Relaxed structures: R-3m B(01-12) on P42/mnm SnO2(100)

2 cells of B(01-12) on 3 of SnO2(100), with [2-1-10] along [010]; the film is strained by −2.9% and −4.6% in the plane and +1.3% along its normal. The learned potential PET-MAD placed the film on the substrate, for up to three pairs of terminations. DFT then relaxed up to 6 Å on each side of the interface, with the rest of the substrate held and the rest of the film rigid, and the same atoms of each slab alone.

The strained slab of R-3m B(01-12) alone (B120), relaxed in r2SCAN+rVV10:
120
Lattice="0 4.7519 0 -9.6145 0 0 0 0 30.24" pbc="T T F"
B -8.545 3.739 6.565
B -3.737 3.739 6.565
B -5.067 2.939 6.917
B -0.26 2.939 6.916
B -5.067 4.538 6.916
B -0.26 4.538 6.916
B -8.411 0.498 7.503
B -3.604 0.498 7.503
B -8.411 2.228 7.503
B -3.604 2.228 7.503
B -7.559 3.739 7.94
B -2.752 3.739 7.94
B -6 3.739 8.063
B -1.193 3.739 8.063
B -5.102 0.425 8.531
B -0.295 0.425 8.531
B -5.103 2.301 8.532
B -0.295 2.301 8.531
B -8.392 2.893 9.188
B -3.584 2.893 9.188
B -8.392 4.585 9.187
B -3.584 4.585 9.187
B -5.061 3.739 9.547
B -0.254 3.739 9.547
B -5.998 1.363 10.013
B -1.19 1.364 10.013
B -7.484 0.505 10.383
B -2.677 0.505 10.383
B -7.484 2.223 10.385
B -2.677 2.223 10.385
B -5.953 2.788 11.041
B -1.146 2.788 11.041
B -5.954 4.688 11.037
B -1.147 4.688 11.037
B -5.054 1.361 11.482
B -0.247 1.361 11.482
B -8.267 1.362 11.643
B -3.46 1.362 11.643
B -7.375 2.79 12.08
B -2.568 2.79 12.08
B -7.379 4.695 12.078
B -2.571 4.695 12.078
B -5.834 0.504 12.732
B -1.027 0.504 12.732
B -5.83 2.215 12.738
B -1.023 2.215 12.738
B -7.315 1.354 13.109
B -2.507 1.354 13.109
B -8.274 3.742 13.571
B -3.467 3.742 13.571
B -4.951 2.886 13.948
B -0.143 2.886 13.948
B -4.946 4.59 13.944
B -0.138 4.59 13.944
B -8.21 0.404 14.599
B -3.403 0.404 14.599
B -8.216 2.307 14.597
B -3.409 2.307 14.597
B -7.325 3.737 15.039
B -2.517 3.737 15.039
B -5.73 3.738 15.2
B -0.923 3.738 15.2
B -4.839 0.414 15.637
B -0.032 0.414 15.637
B -4.842 2.319 15.635
B -0.035 2.319 15.635
B -8.104 2.88 16.288
B -3.297 2.88 16.288
B -8.101 4.591 16.294
B -3.294 4.591 16.294
B -9.585 3.73 16.666
B -4.778 3.73 16.666
B -5.737 1.366 17.127
B -0.93 1.366 17.127
B -7.221 0.51 17.505
B -2.414 0.51 17.505
B -7.216 2.214 17.5
B -2.409 2.214 17.5
B -5.673 2.78 18.156
B -0.866 2.78 18.156
B -5.679 4.682 18.154
B -0.872 4.682 18.154
B -9.595 1.361 18.595
B -4.788 1.361 18.595
B -8.001 1.362 18.756
B -3.194 1.362 18.756
B -7.109 2.79 19.193
B -2.302 2.79 19.193
B -7.113 4.695 19.192
B -2.305 4.695 19.192
B -5.548 0.503 19.836
B -0.741 0.503 19.836
B -5.547 2.221 19.839
B -0.74 2.221 19.839
B -7.022 1.363 20.22
B -2.215 1.363 20.22
B -7.979 3.739 20.668
B -3.172 3.739 20.668
B -9.447 2.885 21.046
B -4.64 2.885 21.046
B -9.448 4.59 21.044
B -4.64 4.59 21.044
B -7.923 0.432 21.677
B -3.116 0.432 21.677
B -7.92 2.29 21.677
B -3.113 2.29 21.677
B -7.021 3.738 22.14
B -2.214 3.738 22.14
B -5.45 3.737 22.279
B -0.643 3.737 22.279
B -9.423 0.502 22.74
B -4.615 0.502 22.74
B -9.421 2.216 22.737
B -4.614 2.216 22.737
B -7.948 2.929 23.272
B -3.141 2.929 23.272
B -7.947 4.546 23.275
B -3.139 4.546 23.275
B -9.293 3.736 23.666
B -4.486 3.736 23.666
